Relaxed structures: Fm-3m Al(111) on P21/m Pt6Si5(001)

19 cells of Al(111) on 6 of Pt6Si5(001), with [2-53] along [1-30]; the film is strained by +0.7% and −0.6% in the plane and +0.1% along its normal. The learned potential PET-MAD placed the film on the substrate, for up to three pairs of terminations. DFT then relaxed up to 6 Å on each side of the interface, with the rest of the substrate held and the rest of the film rigid, and the same atoms of each slab alone.

The interface (Al114Pt72Si60), relaxed in r2SCAN+rVV10:
246
Lattice="10.5543 6.1741 0 -10.5543 6.1741 0 0 0 40.32" pbc="T T F"
Pt -4.394 4.612 6.58
Pt -0.876 4.612 6.58
Pt 2.643 4.612 6.58
Pt 6.161 4.612 6.58
Pt -0.876 10.786 6.58
Pt 2.643 10.786 6.58
Si -0.875 0.788 6.702
Pt -2.635 2.346 6.745
Pt 0.883 2.346 6.745
Si -7.911 6.962 6.702
Si -4.393 6.962 6.702
Si -0.875 6.962 6.702
Si 2.643 6.962 6.702
Si 6.162 6.962 6.702
Pt -6.153 8.52 6.745
Pt -2.635 8.52 6.745
Pt 0.883 8.52 6.745
Pt 4.401 8.52 6.745
Si -6.154 4.36 8.118
Si -2.636 4.36 8.118
Si 0.882 4.36 8.118
Si 4.401 4.36 8.118
Si -2.636 10.534 8.118
Si 0.882 10.534 8.118
Si -2.639 1.571 8.953
Si 0.88 1.571 8.953
Pt -7.918 5.979 9.043
Pt -4.4 5.979 9.043
Pt -0.882 5.979 9.043
Pt 2.637 5.979 9.043
Pt 6.155 5.979 9.043
Pt 9.673 5.979 9.043
Si -6.157 7.745 8.953
Si -2.639 7.745 8.953
Si 0.879 7.745 8.953
Si 4.398 7.745 8.953
Pt -0.881 1.985 10.626
Pt 2.637 1.985 10.626
Pt -6.157 4.264 10.552
Pt -2.639 4.264 10.552
Pt 0.879 4.264 10.552
Pt 4.397 4.264 10.552
Pt -4.399 8.159 10.626
Pt -0.881 8.159 10.626
Pt 2.637 8.159 10.626
Pt 6.155 8.159 10.626
Pt -2.639 10.438 10.552
Pt 0.879 10.438 10.552
Si -7.916 5.726 11.474
Si -4.398 5.726 11.474
Si -0.879 5.726 11.474
Si 2.639 5.726 11.474
Si 6.157 5.726 11.474
Si 9.675 5.726 11.474
Si -2.639 2.625 12.333
Si 0.88 2.625 12.333
Si 4.398 2.625 12.333
Si -2.639 8.799 12.333
Si 0.879 8.799 12.333
Si 4.398 8.799 12.333
Pt -0.88 1.218 13.346
Pt -6.157 4.956 13.297
Pt -2.639 4.956 13.297
Pt 0.879 4.956 13.297
Pt 4.398 4.956 13.297
Pt 7.916 4.956 13.297
Pt -7.916 7.393 13.346
Pt -4.398 7.393 13.346
Pt -0.879 7.393 13.346
Pt 2.639 7.393 13.346
Pt 6.157 7.393 13.346
Pt 0.88 11.13 13.297
Si -4.398 3.55 14.311
Si -0.88 3.55 14.311
Si 2.639 3.55 14.311
Si -4.398 9.724 14.311
Si -0.879 9.724 14.311
Si 2.639 9.724 14.311
Si -9.675 6.623 15.169
Si -6.157 6.623 15.169
Si -2.639 6.623 15.169
Si 0.879 6.623 15.169
Si 4.398 6.623 15.169
Si 7.916 6.623 15.169
Pt -6.118 4.241 16.022
Pt -2.607 4.242 16.023
Pt 0.85 4.247 16.028
Pt 4.344 4.235 16.011
Pt -2.673 10.393 15.998
Pt 0.902 10.387 16.01
Pt -0.866 1.9 16.074
Pt 2.617 1.908 16.08
Pt -4.403 8.08 16.061
Pt -0.882 8.085 16.098
Pt 2.629 8.082 16.082
Pt 6.155 8.094 16.071
Si 6.107 4.475 17.599
Pt 4.379 6.443 17.649
Pt 7.922 6.437 17.612
Si -0.895 10.537 17.582
Si 2.673 10.618 17.623
Si -4.35 4.431 17.656
Si 2.59 4.44 17.656
Si -0.88 4.471 17.684
Pt -9.676 6.373 17.673
Pt -6.175 6.449 17.656
Pt -2.642 6.411 17.7
Pt 0.864 6.404 17.729
Si -4.47 8.024 18.434
Si -0.859 1.75 18.477
Si 2.593 1.769 18.493
Si -0.918 7.923 18.542
Si 2.655 7.972 18.494
Si 6.194 7.96 18.465
Si 7.834 5.183 19.61
Si -6.013 5.233 19.701
Si 4.251 5.271 19.729
Si 0.89 11.253 19.721
Si -2.576 5.312 19.911
Pt -1.001 9.856 19.947
Pt -0.887 3.643 19.968
Pt -4.271 3.661 20.021
Pt 2.564 3.665 20.004
Pt 6.018 3.76 19.972
Si 0.821 5.319 19.971
Pt 2.795 9.87 19.954
Pt -2.872 7.658 20.227
Pt 0.885 1.218 20.274
Pt 7.94 7.427 20.253
Pt -6.168 7.541 20.279
Pt 4.495 7.537 20.271
Pt 0.91 7.724 20.251
Al 6.194 6.139 21.783
Al 9.053 5.792 21.962
Al 2.693 1.665 22.145
Al 4.503 3.763 22.114
Al -3.067 9.602 22.067
Al -6.731 5.304 22.204
Al -0.105 2.083 22.33
Al -1.049 4.575 22.344
Al -3.919 4.87 22.33
Al -9.394 5.627 22.314
Al 3.436 6.471 22.294
Al -4.799 7.421 22.303
Al 4.997 8.894 22.28
Al 2.264 9.046 22.291
Al -0.357 9.319 22.311
Al -2.807 2.414 22.364
Al 1.751 4.256 22.369
Al 0.668 6.689 22.44
Al -2.093 6.995 22.442
Al 7.492 5.189 24.305
Al 4.76 5.48 24.448
Al -1.442 1.284 24.545
Al 3.073 3.219 24.531
Al 6.34 7.762 24.508
Al 3.595 8.099 24.54
Al -1.943 8.782 24.547
Al -4.703 9.092 24.477
Al -0.312 11.071 24.529
Al 1.356 1.004 24.578
Al 0.265 3.578 24.6
Al -2.542 3.908 24.603
Al -5.34 4.222 24.576
Al 1.977 5.818 24.62
Al -3.636 6.49 24.612
Al -6.412 6.833 24.563
Al 0.831 8.439 24.607
Al 2.469 10.722 24.579
Al -0.834 6.152 24.654
Al -0.116 0.285 26.856
Al 1.55 2.56 26.856
Al -1.227 2.885 26.856
Al -4.005 3.209 26.856
Al 5.994 4.509 26.856
Al 3.217 4.834 26.856
Al 0.439 5.159 26.856
Al -2.338 5.484 26.856
Al -5.116 5.809 26.856
Al -7.893 6.134 26.856
Al 7.661 6.784 26.856
Al 4.883 7.109 26.856
Al 2.106 7.434 26.856
Al -0.672 7.759 26.856
Al -3.449 8.084 26.856
Al -6.227 8.409 26.856
Al 3.772 9.709 26.856
Al 0.995 10.034 26.856
Al -1.783 10.358 26.856
Al 0.069 1.91 29.155
Al -2.709 2.235 29.155
Al 4.513 3.859 29.155
Al 1.735 4.184 29.155
Al -1.042 4.509 29.155
Al -3.82 4.834 29.155
Al -6.597 5.159 29.155
Al -9.374 5.484 29.155
Al 8.957 5.809 29.155
Al 6.179 6.134 29.155
Al 3.402 6.459 29.155
Al 0.624 6.784 29.155
Al -2.153 7.109 29.155
Al -4.931 7.434 29.155
Al -7.708 7.759 29.155
Al 5.068 8.734 29.155
Al 2.291 9.059 29.155
Al -0.487 9.384 29.155
Al -3.264 9.709 29.155
Al 1.365 0.929 31.451
Al -1.413 1.254 31.451
Al 3.031 3.204 31.451
Al 0.254 3.528 31.451
Al -2.524 3.853 31.451
Al -5.301 4.178 31.451
Al 7.475 5.153 31.451
Al 4.698 5.478 31.451
Al 1.92 5.803 31.451
Al -0.857 6.128 31.451
Al -3.635 6.453 31.451
Al -6.412 6.778 31.451
Al 6.364 7.753 31.451
Al 3.587 8.078 31.451
Al 0.809 8.403 31.451
Al -1.968 8.728 31.451
Al -4.746 9.053 31.451
Al 2.476 10.677 31.451
Al -0.302 11.002 31.451
Al -0.121 0.27 33.77
Al 1.546 2.544 33.77
Al -1.232 2.869 33.77
Al -4.009 3.194 33.77
Al 5.99 4.494 33.77
Al 3.212 4.819 33.77
Al 0.435 5.144 33.77
Al -2.343 5.469 33.77
Al -5.12 5.794 33.77
Al -7.898 6.119 33.77
Al 7.656 6.769 33.77
Al 4.879 7.094 33.77
Al 2.101 7.418 33.77
Al -0.676 7.744 33.77
Al -3.454 8.068 33.77
Al -6.231 8.393 33.77
Al 3.768 9.693 33.77
Al 0.99 10.018 33.77
Al -1.787 10.343 33.77

The strained slab of Fm-3m Al(111) alone (Al114), relaxed in r2SCAN+rVV10:
114
Lattice="10.5543 6.1741 0 -10.5543 6.1741 0 0 0 25.6" pbc="T T F"
Al 2.805 1.693 7.004
Al 0.028 2.018 7.004
Al -2.75 2.343 7.004
Al 4.472 3.968 7.004
Al 1.694 4.293 7.004
Al -1.083 4.618 7.004
Al -3.861 4.943 7.004
Al -6.638 5.268 7.004
Al -9.416 5.593 7.004
Al 8.915 5.918 7.004
Al 6.138 6.243 7.004
Al 3.361 6.567 7.004
Al 0.583 6.893 7.004
Al -2.194 7.217 7.004
Al -4.972 7.542 7.004
Al 5.027 8.842 7.004
Al 2.25 9.167 7.004
Al -0.528 9.492 7.004
Al -3.305 9.817 7.004
Al 1.328 1.025 9.352
Al -1.449 1.35 9.352
Al 2.994 3.3 9.352
Al 0.217 3.625 9.352
Al -2.56 3.95 9.352
Al -5.338 4.275 9.352
Al 7.438 5.25 9.352
Al 4.661 5.574 9.352
Al 1.884 5.899 9.352
Al -0.894 6.224 9.352
Al -3.671 6.549 9.352
Al -6.449 6.874 9.352
Al 6.327 7.849 9.352
Al 3.55 8.174 9.352
Al 0.772 8.499 9.352
Al -2.005 8.824 9.352
Al -4.782 9.149 9.352
Al 2.439 10.774 9.352
Al -0.338 11.099 9.352
Al -0.155 0.361 11.649
Al 1.512 2.635 11.649
Al -1.266 2.96 11.649
Al -4.043 3.285 11.649
Al 5.955 4.585 11.649
Al 3.178 4.91 11.649
Al 0.401 5.235 11.649
Al -2.377 5.56 11.649
Al -5.154 5.885 11.649
Al -7.932 6.21 11.649
Al 7.622 6.86 11.649
Al 4.844 7.185 11.649
Al 2.067 7.51 11.649
Al -0.71 7.835 11.649
Al -3.488 8.16 11.649
Al -6.265 8.485 11.649
Al 3.733 9.784 11.649
Al 0.956 10.109 11.649
Al -1.821 10.434 11.649
Al 2.808 1.661 13.949
Al 0.03 1.986 13.949
Al -2.747 2.311 13.949
Al 4.474 3.935 13.949
Al 1.697 4.26 13.949
Al -1.081 4.585 13.949
Al -3.858 4.91 13.949
Al -6.636 5.235 13.949
Al -9.413 5.56 13.949
Al 8.918 5.885 13.949
Al 6.141 6.21 13.949
Al 3.363 6.535 13.949
Al 0.586 6.86 13.949
Al -2.192 7.185 13.949
Al -4.969 7.51 13.949
Al 5.03 8.809 13.949
Al 2.252 9.134 13.949
Al -0.525 9.459 13.949
Al -3.303 9.784 13.949
Al 1.326 1.005 16.245
Al -1.451 1.329 16.245
Al 2.992 3.279 16.245
Al 0.215 3.604 16.245
Al -2.562 3.929 16.245
Al -5.34 4.254 16.245
Al 7.436 5.229 16.245
Al 4.659 5.554 16.245
Al 1.881 5.879 16.245
Al -0.896 6.204 16.245
Al -3.673 6.529 16.245
Al -6.451 6.854 16.245
Al 6.325 7.829 16.245
Al 3.548 8.154 16.245
Al 0.77 8.479 16.245
Al -2.007 8.803 16.245
Al -4.784 9.128 16.245
Al 2.437 10.753 16.245
Al -0.341 11.078 16.245
Al -0.16 0.345 18.564
Al 1.507 2.62 18.564
Al -1.27 2.945 18.564
Al -4.048 3.27 18.564
Al 5.951 4.57 18.564
Al 3.174 4.895 18.564
Al 0.396 5.22 18.564
Al -2.381 5.545 18.564
Al -5.159 5.87 18.564
Al -7.936 6.194 18.564
Al 7.617 6.844 18.564
Al 4.84 7.169 18.564
Al 2.062 7.494 18.564
Al -0.715 7.819 18.564
Al -3.492 8.144 18.564
Al -6.27 8.469 18.564
Al 3.729 9.769 18.564
Al 0.951 10.094 18.564
Al -1.826 10.419 18.564

The interface (Al114Pt72Si60), relaxed in r2SCAN+rVV10:
246
Lattice="10.5543 6.1741 0 -10.5543 6.1741 0 0 0 40.96" pbc="T T F"
Si -2.634 3.258 6.723
Si 0.884 3.258 6.723
Si 4.402 3.258 6.723
Si -2.634 9.432 6.723
Si 0.884 9.432 6.723
Si 4.402 9.432 6.723
Si 0.883 0.713 7.293
Pt -7.911 4.916 7.308
Pt -4.393 4.916 7.308
Pt -0.875 4.916 7.308
Pt 2.643 4.916 7.308
Pt 6.161 4.916 7.308
Si -6.153 6.887 7.293
Si -2.635 6.887 7.293
Si 0.883 6.887 7.293
Si 4.402 6.887 7.293
Si 7.92 6.887 7.293
Pt -0.875 11.09 7.308
Pt -0.882 0.927 9.017
Pt -7.918 7.101 9.017
Pt -4.4 7.101 9.017
Pt -0.882 7.101 9.017
Pt 2.637 7.101 9.017
Pt 6.155 7.101 9.017
Pt -2.637 3.326 9.093
Pt 0.881 3.326 9.093
Pt 4.4 3.326 9.093
Pt -2.637 9.5 9.093
Pt 0.882 9.5 9.093
Pt 4.4 9.5 9.093
Si -7.913 4.798 9.856
Si -4.395 4.798 9.856
Si -0.877 4.798 9.856
Si 2.641 4.798 9.856
Si 6.16 4.798 9.856
Si -0.877 10.972 9.856
Si -2.637 1.645 10.755
Si 0.881 1.645 10.755
Si -6.155 7.819 10.755
Si -2.637 7.819 10.755
Si 0.881 7.819 10.755
Si 4.399 7.819 10.755
Pt -6.157 4.007 11.744
Pt -2.639 4.007 11.744
Pt 0.879 4.007 11.744
Pt 4.398 4.007 11.744
Pt -2.639 10.181 11.744
Pt 0.879 10.181 11.744
Pt -7.916 6.444 11.792
Pt -4.398 6.444 11.792
Pt -0.88 6.444 11.792
Pt 2.639 6.444 11.792
Pt 6.157 6.444 11.792
Pt 9.675 6.444 11.792
Si -4.398 2.601 12.757
Si -0.879 2.601 12.757
Si 2.639 2.601 12.757
Si -4.398 8.775 12.757
Si -0.879 8.775 12.757
Si 2.639 8.775 12.757
Si -9.675 5.674 13.616
Si -6.157 5.674 13.616
Si -2.639 5.674 13.616
Si 0.879 5.674 13.616
Si 4.398 5.674 13.616
Si 7.916 5.674 13.616
Pt -2.639 3.282 14.445
Pt 0.879 3.282 14.445
Pt 4.398 3.282 14.445
Pt -2.639 9.457 14.445
Pt 0.88 9.457 14.445
Pt 4.398 9.457 14.445
Pt -0.88 0.954 14.52
Pt -7.916 7.128 14.52
Pt -4.398 7.128 14.52
Pt -0.879 7.128 14.52
Pt 2.639 7.128 14.52
Pt 6.157 7.128 14.52
Si -4.394 3.527 16.065
Si 2.629 3.539 16.09
Si -0.871 3.561 16.084
Pt -6.156 5.428 16.077
Pt -2.62 5.429 16.099
Pt 0.875 5.441 16.115
Pt 4.392 5.425 16.111
Pt 7.918 5.455 16.051
Si 2.634 9.757 16.102
Pt 0.887 11.598 16.121
Si 6.193 3.646 16.164
Si -0.929 9.784 16.16
Si -4.357 7.12 16.817
Si -0.944 0.832 16.876
Si 6.192 6.895 16.941
Si -7.953 6.993 16.92
Si -0.884 7.072 16.927
Si 2.692 7.077 16.861
Pt -4.409 2.654 18.273
Pt 2.585 2.725 18.339
Pt -0.873 2.755 18.333
Si -2.663 4.247 18.327
Si -6.114 4.285 18.326
Si 4.356 4.243 18.369
Si 0.877 4.316 18.379
Pt -4.388 8.94 18.422
Pt 2.669 8.949 18.38
Pt -1.034 8.965 18.399
Si 0.798 10.374 18.391
Pt -6.077 6.628 18.505
Pt -9.841 6.549 18.63
Pt -2.682 6.594 18.588
Pt 4.331 6.579 18.643
Pt 0.957 6.672 18.561
Pt 7.975 6.531 18.652
Si -2.821 10.464 19.279
Si -7.817 6.438 20.044
Pt -4.397 4.862 20.062
Si -0.855 6.351 20.14
Si -4.387 7.162 20.387
Si 2.692 7.18 20.401
Si -0.893 1.035 20.466
Pt 2.618 4.788 20.456
Si 6.118 7.224 20.454
Pt -2.625 2.681 20.617
Pt 5.539 4.842 20.604
Pt 4.373 8.918 20.736
Pt -0.919 10.954 20.662
Pt -0.202 4.224 20.782
Pt -6.38 8.316 20.793
Pt 1.941 10.585 20.76
Pt 1.316 1.965 20.875
Pt -2.318 8.143 20.945
Pt 0.585 8.166 20.957
Al -4.488 4.216 22.44
Al -1.812 4.586 22.593
Al 3.803 5.373 22.607
Al -8.908 6.292 22.607
Al -4.926 9.292 22.566
Al 2.745 2.819 22.741
Al 1.084 5.048 22.69
Al 6.562 5.684 22.734
Al -6.064 6.657 22.69
Al 3.386 10.262 22.728
Al -0.126 2.413 22.812
Al -3.336 6.848 22.83
Al -2.233 9.745 22.767
Al 0.505 9.966 22.76
Al -2.89 1.938 22.892
Al 9.36 6 22.85
Al -0.693 7.281 22.872
Al 2.101 7.64 22.909
Al 4.859 7.871 22.887
Al 0.174 0.779 25.025
Al -4.33 2.758 25.018
Al -1.534 3.076 25.031
Al 1.253 3.389 25.016
Al 4.051 3.728 24.96
Al 6.804 4.043 25.005
Al -5.932 5.013 24.992
Al -3.191 5.288 25.037
Al -0.424 5.639 25.015
Al 2.351 5.96 25.042
Al 5.13 6.279 25.042
Al -7.613 7.286 24.957
Al -4.856 7.626 24.977
Al 1.825 10.877 25.029
Al 7.916 6.621 25.117
Al -2.097 7.954 25.078
Al 0.677 8.283 25.107
Al 3.452 8.618 25.064
Al -0.955 10.543 25.06
Al -1.347 1.473 27.328
Al 1.43 1.798 27.328
Al -5.791 3.423 27.328
Al -3.014 3.748 27.328
Al -0.236 4.073 27.328
Al 2.541 4.398 27.328
Al 5.319 4.723 27.328
Al 8.096 5.048 27.328
Al -7.458 5.697 27.328
Al -4.68 6.022 27.328
Al -1.903 6.347 27.328
Al 0.875 6.672 27.328
Al 3.652 6.997 27.328
Al 6.429 7.322 27.328
Al -6.347 8.297 27.328
Al -3.569 8.622 27.328
Al -0.792 8.947 27.328
Al 1.986 9.272 27.328
Al 0.319 11.547 27.328
Al -2.829 2.123 29.628
Al -0.051 2.448 29.628
Al 2.726 2.773 29.628
Al -4.495 4.398 29.628
Al -1.718 4.723 29.628
Al 1.06 5.048 29.628
Al 3.837 5.372 29.628
Al 6.615 5.697 29.628
Al 9.392 6.022 29.628
Al -8.939 6.347 29.628
Al -6.162 6.672 29.628
Al -3.384 6.997 29.628
Al -0.607 7.322 29.628
Al 2.171 7.647 29.628
Al 4.948 7.972 29.628
Al -5.051 9.272 29.628
Al -2.273 9.597 29.628
Al 0.504 9.922 29.628
Al 3.282 10.247 29.628
Al 0.134 0.829 31.924
Al -4.31 2.779 31.924
Al -1.533 3.104 31.924
Al 1.245 3.429 31.924
Al 4.022 3.754 31.924
Al 6.8 4.079 31.924
Al -5.977 5.054 31.924
Al -3.199 5.379 31.924
Al -0.422 5.704 31.924
Al 2.356 6.029 31.924
Al 5.133 6.354 31.924
Al 7.91 6.678 31.924
Al -7.643 7.328 31.924
Al -4.866 7.653 31.924
Al -2.088 7.978 31.924
Al 0.689 8.303 31.924
Al 3.467 8.628 31.924
Al -0.977 10.578 31.924
Al 1.8 10.903 31.924
Al -1.352 1.488 34.242
Al 1.426 1.813 34.242
Al -5.796 3.438 34.242
Al -3.018 3.763 34.242
Al -0.241 4.088 34.242
Al 2.537 4.413 34.242
Al 5.314 4.738 34.242
Al 8.091 5.063 34.242
Al -7.462 5.713 34.242
Al -4.685 6.038 34.242
Al -1.907 6.363 34.242
Al 0.87 6.688 34.242
Al 3.648 7.013 34.242
Al 6.425 7.338 34.242
Al -6.351 8.312 34.242
Al -3.574 8.637 34.242
Al -0.796 8.962 34.242
Al 1.981 9.287 34.242
Al 0.315 11.562 34.242

The interface (Al114Pt72Si60), relaxed in r2SCAN+rVV10:
246
Lattice="10.5543 6.1741 0 -10.5543 6.1741 0 0 0 40.96" pbc="T T F"
Pt -4.389 2.641 6.808
Pt -0.871 2.641 6.808
Pt 2.647 2.641 6.808
Si -6.147 4.181 6.798
Si -2.629 4.181 6.798
Si 0.889 4.181 6.798
Si 4.407 4.181 6.798
Pt -4.389 8.815 6.808
Pt -0.871 8.815 6.808
Pt 2.647 8.815 6.808
Si -2.629 10.355 6.798
Si 0.889 10.355 6.798
Pt -9.669 6.499 7.234
Pt -6.151 6.499 7.234
Pt -2.633 6.499 7.234
Pt 0.885 6.499 7.234
Pt 4.404 6.499 7.234
Pt 7.922 6.499 7.234
Si -0.873 0.949 8.805
Pt -7.915 4.784 8.758
Pt -4.397 4.784 8.758
Pt -0.879 4.784 8.758
Pt 2.639 4.784 8.758
Pt 6.157 4.784 8.758
Si -7.91 7.123 8.805
Si -4.391 7.123 8.805
Si -0.873 7.123 8.805
Si 2.645 7.123 8.805
Si 6.163 7.123 8.805
Pt -0.879 10.958 8.758
Pt -2.634 2.506 9.105
Pt 0.884 2.506 9.105
Pt -6.152 8.681 9.105
Pt -2.634 8.681 9.105
Pt 0.884 8.681 9.105
Pt 4.402 8.681 9.105
Si -6.156 4.447 10.46
Si -2.638 4.447 10.46
Si 0.881 4.447 10.46
Si 4.399 4.447 10.46
Si -2.638 10.621 10.46
Si 0.881 10.621 10.46
Si -2.639 1.69 11.302
Si 0.879 1.69 11.302
Pt -7.917 5.998 11.265
Pt -4.399 5.998 11.265
Pt -0.881 5.998 11.265
Pt 2.637 5.998 11.265
Pt 6.156 5.998 11.265
Pt 9.674 5.998 11.265
Si -6.157 7.864 11.302
Si -2.639 7.864 11.302
Si 0.88 7.864 11.302
Si 4.398 7.864 11.302
Pt -0.879 1.943 12.934
Pt 2.639 1.943 12.934
Pt -6.157 4.272 12.859
Pt -2.639 4.272 12.859
Pt 0.88 4.272 12.859
Pt 4.398 4.272 12.859
Pt -4.398 8.117 12.934
Pt -0.879 8.117 12.934
Pt 2.639 8.117 12.934
Pt 6.157 8.117 12.934
Pt -2.639 10.446 12.859
Pt 0.88 10.446 12.859
Si -7.916 5.726 13.763
Si -4.398 5.726 13.763
Si -0.879 5.726 13.763
Si 2.639 5.726 13.763
Si 6.157 5.726 13.763
Si 9.675 5.726 13.763
Si -2.639 2.625 14.621
Si 0.88 2.625 14.621
Si 4.398 2.625 14.621
Si -2.639 8.799 14.621
Si 0.879 8.799 14.621
Si 4.398 8.799 14.621
Pt -0.88 1.222 15.645
Pt -6.203 4.954 15.587
Pt -2.566 4.955 15.629
Pt 0.821 4.952 15.637
Pt 4.439 4.962 15.572
Pt 7.891 4.976 15.573
Pt -7.915 7.399 15.63
Pt -4.396 7.371 15.597
Pt -0.888 7.386 15.637
Pt 2.628 7.381 15.607
Pt 6.158 7.402 15.622
Pt 0.928 11.147 15.563
Si -4.358 3.549 16.518
Si 2.596 3.531 16.501
Si -0.854 9.7 16.457
Si -4.39 9.74 16.574
Si -0.87 3.566 16.722
Si 2.65 9.741 16.678
Si -9.707 6.568 17.541
Si -6.215 6.577 17.507
Si 4.463 6.566 17.517
Si 7.955 6.601 17.547
Si -2.618 6.544 17.561
Si 0.875 6.536 17.568
Pt -5.893 4.312 18.246
Pt 4.12 4.288 18.208
Pt 0.719 10.427 18.195
Pt -2.35 10.475 18.215
Pt 2.666 7.947 18.28
Pt -4.416 7.961 18.252
Pt 6.196 7.986 18.334
Pt -0.871 1.84 18.413
Pt 2.596 1.787 18.359
Pt -2.792 4.258 18.378
Pt 1.059 4.272 18.419
Pt -0.866 7.99 18.353
Si 6.171 3.87 19.319
Si 2.698 10.05 19.562
Si -0.851 4.002 19.861
Si 2.655 3.578 20.143
Si -0.949 9.82 20.116
Si -4.279 3.711 20.181
Si -4.511 6.84 20.28
Si 9.628 6.615 20.365
Si -0.16 7.053 20.379
Si -8.016 6.967 20.501
Si 5.778 7.199 20.535
Pt 1.946 6.007 20.554
Si 3.405 7.878 20.594
Pt -2.266 5.956 20.652
Pt 4.679 4.885 20.843
Pt 7.631 5.164 20.798
Pt -6.237 5.253 20.838
Pt 0.949 11.223 20.819
Al -0.629 2.503 22.108
Al 2.751 10.046 22.436
Al -3.405 2.213 22.458
Al 2.219 2.665 22.47
Al 5.082 3.057 22.522
Al 0.564 4.936 22.526
Al 1.621 7.549 22.621
Al -2.685 9.606 22.632
Al 0.026 9.765 22.647
Al -2.239 4.628 22.692
Al -3.77 7.084 22.654
Al -1.13 7.28 22.702
Al -5.001 4.373 22.799
Al 3.268 5.337 22.805
Al 6.094 5.731 22.769
Al 8.827 6.177 22.788
Al -9.56 6.527 22.755
Al -6.57 6.789 22.753
Al 4.498 7.986 22.881
Al -1.985 3.07 24.935
Al 0.751 3.387 24.899
Al 3.522 3.693 24.941
Al 6.309 4.034 24.932
Al -0.902 5.664 24.931
Al -1.453 10.558 24.942
Al -0.361 0.828 25.021
Al -6.49 5.043 25.006
Al -3.676 5.384 24.969
Al 1.832 6.007 24.975
Al 4.62 6.332 25.033
Al 7.407 6.711 24.998
Al -8.143 7.309 24.979
Al -5.336 7.635 25.012
Al -2.55 7.942 24.999
Al 0.212 8.279 25.015
Al 2.953 8.634 25.002
Al 5.787 8.961 25.031
Al 1.329 10.887 24.959
Al -1.843 1.501 27.284
Al 0.934 1.826 27.284
Al -3.51 3.776 27.284
Al -0.732 4.101 27.284
Al 2.045 4.426 27.284
Al 4.823 4.751 27.284
Al 7.6 5.076 27.284
Al -7.954 5.726 27.284
Al -5.176 6.051 27.284
Al -2.399 6.376 27.284
Al 0.379 6.701 27.284
Al 3.156 7.026 27.284
Al 5.934 7.351 27.284
Al -6.843 8.325 27.284
Al -4.065 8.65 27.284
Al -1.288 8.975 27.284
Al 1.49 9.3 27.284
Al 4.267 9.625 27.284
Al -0.177 11.575 27.284
Al -3.325 2.151 29.583
Al -0.547 2.476 29.583
Al 2.23 2.801 29.583
Al 5.008 3.126 29.583
Al -4.991 4.426 29.583
Al -2.213 4.751 29.583
Al 0.564 5.076 29.583
Al 3.341 5.401 29.583
Al 6.119 5.726 29.583
Al 8.896 6.051 29.583
Al -9.435 6.376 29.583
Al -6.657 6.701 29.583
Al -3.88 7.026 29.583
Al -1.103 7.351 29.583
Al 1.675 7.675 29.583
Al 4.452 8 29.583
Al -2.769 9.625 29.583
Al 0.008 9.95 29.583
Al 2.786 10.275 29.583
Al -0.362 0.858 31.879
Al -2.029 3.132 31.879
Al 0.749 3.457 31.879
Al 3.526 3.782 31.879
Al 6.304 4.107 31.879
Al -6.473 5.082 31.879
Al -3.695 5.407 31.879
Al -0.918 5.732 31.879
Al 1.86 6.057 31.879
Al 4.637 6.382 31.879
Al 7.415 6.707 31.879
Al -8.139 7.357 31.879
Al -5.362 7.681 31.879
Al -2.584 8.007 31.879
Al 0.193 8.331 31.879
Al 2.971 8.656 31.879
Al 5.748 8.981 31.879
Al -1.473 10.606 31.879
Al 1.304 10.931 31.879
Al -1.848 1.517 34.198
Al 0.93 1.842 34.198
Al -3.514 3.791 34.198
Al -0.737 4.116 34.198
Al 2.041 4.441 34.198
Al 4.818 4.766 34.198
Al 7.596 5.091 34.198
Al -7.958 5.741 34.198
Al -5.181 6.066 34.198
Al -2.403 6.391 34.198
Al 0.374 6.716 34.198
Al 3.152 7.041 34.198
Al 5.929 7.366 34.198
Al -6.847 8.341 34.198
Al -4.07 8.666 34.198
Al -1.292 8.991 34.198
Al 1.485 9.316 34.198
Al 4.263 9.641 34.198
Al -0.181 11.59 34.198
